Relaxed point defects in AgGaMgTe3 (C2221)

Each is one defect in a periodic cell, named by the atoms that it adds and removes. Nearby atoms may have rearranged, and its site needn't be the most stable one. Unless it was free, the lattice is the bulk crystal's, which may come from another functional.

One Ag vacancy (Ag11Ga12Mg12Te36), relaxed in r2SCAN:
71
Lattice="0 0 -12.6953 9.272 9.6863 -12.6953 9.272 -9.6863 -12.6953" pbc="T T T"
Ag 17.081 -0.07 -34.999
Te 15.571 -1.653 -33.228
Te 15.571 1.653 -30.248
Mg 13.989 3.227 -28.569
Mg 13.986 -3.222 -28.547
Ag 17.081 0.07 -28.477
Te 12.298 -4.905 -27.105
Te 12.294 1.558 -27.096
Te 15.564 -1.668 -26.854
Ag 10.839 -3.25 -25.39
Mg 13.875 0 -25.391
Ag 10.839 3.25 -25.391
Te 15.564 1.668 -23.927
Te 9.411 8.032 -23.927
Te 9.263 -4.916 -23.793
Te 9.272 1.534 -23.809
Te 12.294 -1.558 -23.685
Te 12.298 4.905 -23.676
Ga 10.78 -6.479 -22.256
Ag 7.686 -3.222 -22.222
Mg 13.989 -3.227 -22.212
Ga 10.738 -0.003 -22.217
Ag 7.699 3.23 -22.22
Mg 13.986 3.222 -22.234
Ga 10.702 6.483 -22.249
Te 12.291 -4.895 -20.757
Te 9.278 -7.99 -20.652
Te 12.298 1.554 -20.749
Te 9.262 -1.535 -20.627
Te 9.274 4.925 -20.636
Te 6.257 -4.908 -20.501
Te 6.237 1.553 -20.521
Ga 7.825 -6.468 -19.045
Ag 10.839 -3.231 -19.042
Ga 7.783 0 -19.043
Mg 13.88 0 -19.043
Ag 10.839 3.231 -19.044
Ga 7.825 6.468 -19.041
Te 6.237 -1.553 -17.565
Te 6.257 4.908 -17.585
Te 9.274 -4.925 -17.45
Te 9.262 1.535 -17.459
Te 9.278 7.99 -17.434
Te 12.298 -1.554 -17.337
Te 12.291 4.895 -17.329
Ag 7.699 -3.23 -15.866
Ga 10.738 0.003 -15.869
Ag 7.686 3.222 -15.863
Ga 10.702 -6.483 -15.837
Mg 4.625 -0.055 -15.825
Ga 10.78 6.479 -15.83
Te 2.879 -1.589 -14.313
Te 9.272 -1.534 -14.277
Te 9.263 4.916 -14.293
Te 9.411 -8.032 -14.159
Te 6.25 -4.896 -14.152
Te 6.226 1.552 -14.162
Ga 7.846 -6.47 -12.733
Mg 4.518 -3.191 -12.746
Ga 7.783 0 -12.695
Ga 7.846 6.47 -12.657
Mg 4.518 3.191 -12.644
Te 6.226 -1.552 -11.229
Te 6.25 4.896 -11.238
Te 2.879 1.589 -11.077
Mg 4.625 0.055 -9.565
Te 3.01 -1.676 -8.063
Mg 4.564 -3.228 -6.351
Ag 1.556 0 -6.348
Mg 4.564 3.228 -6.345
Te 3.01 1.676 -4.632
